Relaxed crystal structures

Co3Sn7 (Im-3m), relaxed in r2SCAN:
{"group": "Im-3m", "cell": {"a": 9.167}, "sites": [["Co", "12e", 0.3466, 0, 0], ["Sn", "12d", 0.25, 0, 0.5], ["Sn", "16f", 0.1627, 0.1627, 0.1627]]}

Mn3Ge7 (Im-3m), relaxed in r2SCAN:
{"group": "Im-3m", "cell": {"a": 8.576}, "sites": [["Mn", "12e", 0.357, 0, 0], ["Ge", "12d", 0.25, 0, 0.5], ["Ge", "16f", 0.1614, 0.1614, 0.1614]]}

Cr3As7 (Im-3m), relaxed in r2SCAN:
{"group": "Im-3m", "cell": {"a": 8.575}, "sites": [["Cr", "12e", 0.3434, 0, 0], ["As", "12d", 0.25, 0, 0.5], ["As", "16f", 0.1624, 0.1624, 0.1624]]}

Fe3Ga3Ge4 (Im-3m), relaxed in r2SCAN:
{"group": "Im-3m", "cell": {"a": 8.48}, "sites": [["Fe", "12e", 0.3555, 0, 0], ["Ga", "12d", 0.25, 0, 0.5], ["Ge", "16f", 0.1621, 0.1621, 0.1621]]}

Fe3Ga4Ge3 (Im-3m), relaxed in r2SCAN:
{"group": "Im-3m", "cell": {"a": 8.487}, "sites": [["Fe", "12e", 0.3637, 0, 0], ["Ge", "12d", 0.25, 0, 0.5], ["Ga", "16f", 0.1588, 0.1588, 0.1588]]}

Fe3Zn3Ge4 (Im-3m), relaxed in r2SCAN:
{"group": "Im-3m", "cell": {"a": 8.535}, "sites": [["Fe", "12e", 0.3479, 0, 0], ["Zn", "12d", 0.25, 0, 0.5], ["Ge", "16f", 0.1636, 0.1636, 0.1636]]}

Co3Zn3Ge4 (Im-3m), relaxed in r2SCAN:
{"group": "Im-3m", "cell": {"a": 8.313}, "sites": [["Co", "12e", 0.3446, 0, 0], ["Zn", "12d", 0.25, 0, 0.5], ["Ge", "16f", 0.162, 0.162, 0.162]]}

Co3Tl4In3 (Im-3m), relaxed in r2SCAN:
{"group": "Im-3m", "cell": {"a": 9.506}, "sites": [["Co", "12e", 0.3768, 0, 0], ["In", "12d", 0.25, 0, 0.5], ["Tl", "16f", 0.1608, 0.1608, 0.1608]]}

Mg3Co3In4 (Im-3m), relaxed in r2SCAN:
{"group": "Im-3m", "cell": {"a": 9.177}, "sites": [["Co", "12e", 0.3693, 0, 0], ["Mg", "12d", 0.25, 0, 0.5], ["In", "16f", 0.1611, 0.1611, 0.1611]]}

Fe3Ga4Al3 (Im-3m), relaxed in r2SCAN:
{"group": "Im-3m", "cell": {"a": 8.509}, "sites": [["Fe", "12e", 0.3603, 0, 0], ["Al", "12d", 0.25, 0, 0.5], ["Ga", "16f", 0.1585, 0.1585, 0.1585]]}

Co3Cd4Sn3 (Im-3m), relaxed in r2SCAN:
{"group": "Im-3m", "cell": {"a": 9.196}, "sites": [["Co", "12e", 0.368, 0, 0], ["Sn", "12d", 0.25, 0, 0.5], ["Cd", "16f", 0.1569, 0.1569, 0.1569]]}

Fe3Sn7 (Im-3m), relaxed in r2SCAN:
{"group": "Im-3m", "cell": {"a": 9.434}, "sites": [["Fe", "12e", 0.363, 0, 0], ["Sn", "12d", 0.25, 0, 0.5], ["Sn", "16f", 0.1623, 0.1623, 0.1623]]}

Fe3Al3Ge4 (Im-3m), relaxed in r2SCAN:
{"group": "Im-3m", "cell": {"a": 8.449}, "sites": [["Fe", "12e", 0.3557, 0, 0], ["Al", "12d", 0.25, 0, 0.5], ["Ge", "16f", 0.1625, 0.1625, 0.1625]]}

Co3Cd3In4 (R-3m), relaxed in r2SCAN:
{"group": "R-3m", "cell": {"a": 13.564, "c": 7.69}, "sites": [["Co", "18h", 0.1207, 0.8793, 0.7396], ["Cd", "18f", 0.2576, 0, 0], ["In", "6c", 0, 0, 0.185], ["In", "18h", 0.1077, 0.8923, 0.3884]]}

Co3In4Ga3 (Im-3m), relaxed in r2SCAN:
{"group": "Im-3m", "cell": {"a": 8.948}, "sites": [["Co", "12e", 0.3745, 0, 0], ["Ga", "12d", 0.25, 0, 0.5], ["In", "16f", 0.1614, 0.1614, 0.1614]]}
